Relaxed crystal structures

Ag2SO4 (Fd-3m), relaxed in r2SCAN:
{"group": "Fd-3m", "origin": 2, "cell": {"a": 8.875}, "sites": [["Ag", "16c", 0, 0, 0], ["S", "8b", 0.375, 0.375, 0.375], ["O", "32e", 0.2783, 0.2783, 0.2783]]}

Na2SO4 (Fd-3m), relaxed in r2SCAN:
{"group": "Fd-3m", "origin": 2, "cell": {"a": 8.555}, "sites": [["Na", "16c", 0, 0, 0], ["S", "8b", 0.375, 0.375, 0.375], ["O", "32e", 0.2747, 0.2747, 0.2747]]}
